Relaxed surfaces of TiMoB2 (Amm2)

Miller indices refer to the conventional cell with roughly a = 3.1 Å, b = 3.2 Å, c = 8.4 Å. A slab's termination, or an adsorbate's site, needn't be the most stable one. Unless it was free, the lattice is the bulk crystal's, which may come from another functional.

A (001) slab (4 B, 2 Mo and 2 Ti atoms), relaxed in RPBE with the first 4 atoms held:
8
Lattice="3.0969 0 0 0 3.1932 0 0 0 21.4296" pbc="T T F"
Mo 1.548 0 6.208
B 0 1.597 6.834
B 1.548 1.597 7.835
Ti 0 0 8.585
Mo 1.548 1.597 10.404
B 0 0 11.128
B 1.548 0 12.074
Ti 0 1.597 12.836

A (001) slab with CO added as an adsorbate (16 B, 1 C, 8 Mo, 1 O and 8 Ti atoms), relaxed in RPBE with the first 16 atoms held:
34
Lattice="0 6.3863 0 -6.1938 -3.1932 0 0 0 21.4296" pbc="T T F"
Mo -4.645 0 6.208
Mo -1.548 0 6.208
Mo -4.645 3.193 6.208
Mo -1.548 3.193 6.208
B -3.097 -1.597 6.834
B -3.097 1.597 6.834
B 0 1.597 6.834
B 0 4.79 6.834
B -4.645 -1.597 7.835
B -4.645 1.597 7.835
B -1.548 1.597 7.835
B -1.548 4.79 7.835
Ti -3.097 0 8.585
Ti 0 0 8.585
Ti -3.097 3.193 8.585
Ti 0 3.193 8.585
Mo -4.654 -1.596 10.415
Mo -4.654 1.596 10.415
Mo -1.547 1.628 10.386
Mo -1.547 4.758 10.386
B -3.12 0 11.081
B -6.184 3.193 11.085
B -3.096 3.193 11.128
B 0 3.193 11.151
B -1.564 0 11.963
B -4.674 0 12.113
B -4.631 3.193 12.067
B -1.542 3.193 12.111
Ti -3.052 -1.536 12.833
Ti -3.052 1.536 12.833
Ti -0.068 1.475 12.895
Ti -0.068 4.911 12.895
C -1.689 0 13.621
O -0.458 0 14.332
